Relaxed surfaces of Ba2CaIrO6 (Fm-3m)

Miller indices refer to the conventional cell with roughly a = 8.4 Å. A slab's termination, or an adsorbate's site, needn't be the most stable one. Unless it was free, the lattice is the bulk crystal's, which may come from another functional.

A (100) slab (8 Ba, 4 Ca, 4 Ir and 24 O atoms), relaxed in r2SCAN with the first 20 atoms held:
40
Lattice="5.9178 0 0 0 5.9178 0 0 0 30.5903" pbc="T T F"
O 2.959 2.959 12.079
Ba 2.959 0 12.243
Ba 0 2.959 12.243
O 0 0 12.406
Ir 0 0 14.332
O 1.362 1.362 14.332
O 4.556 1.362 14.332
Ca 2.959 2.959 14.332
O 1.362 4.556 14.332
O 4.556 4.556 14.332
O 0 0 16.258
Ba 2.959 0 16.422
Ba 0 2.959 16.422
O 2.959 2.959 16.585
Ca 0 0 18.511
O 1.597 1.597 18.511
O 4.321 1.597 18.511
Ir 2.959 2.959 18.511
O 1.597 4.321 18.511
O 4.321 4.321 18.511
O 0 0 7.871
Ba 2.959 0 8.221
Ba 0 2.959 8.221
O 2.959 2.959 8.194
Ca 0 0 10.085
O 1.598 1.598 10.146
O 4.32 1.598 10.146
Ir 2.959 2.959 10.135
O 1.598 4.32 10.146
O 4.32 4.32 10.146
O 2.959 2.959 20.473
Ba 2.959 0 20.648
Ba 0 2.959 20.648
O 0 0 20.667
Ir 0 0 22.507
O 1.337 1.337 22.609
O 4.58 1.337 22.609
O 1.337 4.58 22.609
O 4.58 4.58 22.609
Ca 2.959 2.959 22.781

A (110) slab (8 Ba, 4 Ca, 4 Ir and 24 O atoms), relaxed in r2SCAN:
40
Lattice="5.9178 0 0 0 8.3582 0 0 0 27.4001" pbc="T T F"
O 1.531 4.179 8.086
O 4.387 4.179 8.086
Ca 2.959 0 9.317
O 2.959 2.212 9.347
Ir 2.959 4.179 9.256
O 2.959 6.146 9.347
Ba 0 2.365 9.399
Ba 0 5.993 9.399
O 1.324 0 10.709
O 4.594 0 10.709
O 1.58 4.179 10.735
O 4.338 4.179 10.735
Ir 0 0 12.127
O 0 1.927 12.159
Ba 2.959 2.15 12.178
Ba 2.959 6.208 12.178
O 0 6.431 12.159
Ca 0 4.179 12.342
O 1.369 0 13.465
O 4.548 0 13.465
O 1.59 4.179 13.935
O 4.328 4.179 13.935
Ca 2.959 0 15.058
Ba 0 2.029 15.222
O 2.959 2.252 15.241
O 2.959 6.106 15.241
Ba 0 6.329 15.222
Ir 2.959 4.179 15.273
O 1.378 0 16.666
O 4.539 0 16.666
O 1.635 4.179 16.691
O 4.283 4.179 16.691
Ba 2.959 1.814 18.002
Ba 2.959 6.544 18.002
Ir 0 0 18.145
O 0 1.967 18.054
Ca 0 4.179 18.083
O 0 6.392 18.054
O 1.428 0 19.314
O 4.49 0 19.314

A (111) slab (12 Ba, 6 Ca, 6 Ir and 36 O atoms), relaxed in r2SCAN:
60
Lattice="5.9178 0 0 0 10.2411 0 0 0 30.2893" pbc="T T F"
Ca 2.959 5.111 8.089
O 1.377 4.187 9.089
O 4.541 4.187 9.089
O 2.959 6.92 9.147
O 0 1.815 9.224
Ba 2.959 1.513 9.3
O 1.583 9.313 9.284
O 4.335 9.313 9.284
Ba 0 7.016 9.389
Ir 0 3.387 10.215
Ir 2.959 8.529 10.286
O 0 5.005 11.331
Ba 0 0.01 11.438
O 1.383 2.642 11.365
O 4.535 2.642 11.365
O 1.594 7.689 11.43
O 4.324 7.689 11.43
O 2.959 10.093 11.456
Ba 2.959 5.106 11.579
Ca 2.959 1.708 12.739
Ca 0 6.794 12.77
Ba 0 3.39 13.919
Ba 2.959 8.527 13.898
O 1.358 0.79 14.02
O 4.559 0.79 14.02
O 2.959 3.524 14.039
O 1.596 5.869 14.048
O 4.322 5.869 14.048
O 0 8.66 14.026
Ir 0 10.235 15.123
Ir 2.959 5.092 15.166
O 0 1.562 16.25
O 1.363 9.458 16.241
O 4.554 9.458 16.241
O 1.6 4.295 16.268
O 4.317 4.295 16.268
O 2.959 6.666 16.263
Ba 2.959 1.695 16.37
Ba 0 6.799 16.39
Ca 0 3.378 17.549
Ca 2.959 8.532 17.519
Ba 0 10.221 18.71
O 0 5.233 18.834
O 1.576 2.443 18.923
O 4.342 2.443 18.923
Ba 2.959 5.076 18.852
O 1.365 7.637 18.858
O 4.553 7.637 18.858
O 2.959 0.08 18.959
Ir 0 6.798 20.003
Ir 2.959 1.698 20.074
Ba 2.959 8.31 20.9
Ba 0 3.572 20.988
O 1.376 6.013 21.006
O 4.542 6.013 21.006
O 2.959 3.271 21.064
O 0 8.407 21.141
O 1.582 0.899 21.201
O 4.336 0.899 21.201
Ca 0 10.216 22.2

A (331) slab (24 Ba, 12 Ca, 12 Ir and 72 O atoms), relaxed in r2SCAN:
120
Lattice="5.9178 0 0 0 25.7635 0 0 0 29.9698" pbc="T T F"
O 1.532 2.244 8.12
O 4.385 2.244 8.12
Ca 2.959 23.782 8.459
O 2.959 0.059 8.907
Ba 0 0.157 9.034
Ir 2.959 2.008 9.268
O 1.375 23.306 9.745
O 4.543 23.306 9.745
Ba 0 3.72 9.812
O 2.959 3.895 9.782
O 1.531 10.407 9.978
O 4.387 10.407 9.978
Ca 2.959 6.055 10.262
O 1.583 1.668 10.703
O 4.334 1.668 10.703
O 0 21.145 10.734
O 2.959 8.207 10.771
Ba 0 8.344 10.861
Ba 2.959 20.87 10.909
Ir 2.959 10.146 11.12
Ir 0 22.963 11.085
O 1.322 5.736 11.609
O 4.595 5.736 11.609
O 2.959 12.044 11.645
O 0 24.88 11.559
Ba 0 11.887 11.673
Ba 2.959 25.068 11.693
O 1.58 18.661 11.806
O 4.337 18.661 11.806
Ca 2.959 14.208 12.119
Ca 0 1.271 12.262
O 1.382 22.704 12.425
O 4.536 22.704 12.425
Ba 2.959 3.295 12.572
O 0 3.53 12.596
O 1.581 9.816 12.561
O 4.337 9.816 12.561
O 2.959 16.378 12.554
Ba 0 16.592 12.683
Ir 0 5.419 12.991
Ir 2.959 18.273 13.019
O 0 7.294 13.451
Ba 2.959 7.513 13.524
O 1.322 13.911 13.464
O 4.596 13.911 13.464
O 2.959 20.159 13.546
Ba 0 20.313 13.504
O 1.589 0.931 13.821
O 4.329 0.931 13.821
Ca 2.959 22.343 14.015
Ca 0 9.46 14.127
O 1.369 5.123 14.295
O 4.549 5.123 14.295
Ba 2.959 11.482 14.426
O 0 11.705 14.448
O 1.593 17.916 14.394
O 4.325 17.916 14.394
Ba 0 24.301 14.533
O 2.959 24.523 14.661
Ir 0 13.599 14.843
Ir 2.959 0.625 15.127
O 0 15.464 15.308
Ba 2.959 15.686 15.436
O 2.959 2.519 15.523
Ba 0 2.741 15.545
O 1.366 22.071 15.575
O 4.552 22.071 15.575
O 1.59 9.101 15.676
O 4.328 9.101 15.676
Ca 2.959 4.763 15.844
Ca 0 17.644 15.953
O 1.37 13.294 16.149
O 4.548 13.294 16.149
Ba 0 6.71 16.447
O 0 19.828 16.422
O 1.637 0.312 16.506
O 4.281 0.312 16.506
O 2.959 6.929 16.521
Ba 2.959 19.674 16.464
Ir 0 21.715 16.949
Ir 2.959 8.805 16.98
Ba 2.959 23.395 17.285
O 1.378 4.407 17.411
O 4.539 4.407 17.411
O 2.959 10.694 17.375
Ba 0 10.929 17.399
O 0 23.609 17.414
O 1.577 17.282 17.543
O 4.341 17.282 17.543
Ca 2.959 12.952 17.708
Ca 0 0.015 17.85
O 1.378 21.326 18.162
O 4.539 21.326 18.162
O 0 2.179 18.325
Ba 2.959 2.337 18.298
Ba 0 14.919 18.276
O 1.637 8.487 18.362
O 4.281 8.487 18.362
O 2.959 15.108 18.411
Ir 0 4.077 18.852
Ir 2.959 17.025 18.883
Ba 2.959 5.879 19.11
Ba 0 19.117 19.059
O 0 6.016 19.201
O 2.959 18.843 19.232
O 1.376 12.556 19.267
O 4.542 12.556 19.267
Ca 0 8.168 19.71
O 1.428 3.816 19.993
O 4.49 3.816 19.993
O 0 10.329 20.189
Ba 2.959 10.505 20.158
O 1.584 16.683 20.224
O 4.334 16.683 20.224
Ir 0 12.216 20.703
Ba 2.959 14.068 20.936
O 0 14.166 21.062
Ca 0 16.206 21.509
O 1.426 11.98 21.85
O 4.491 11.98 21.85
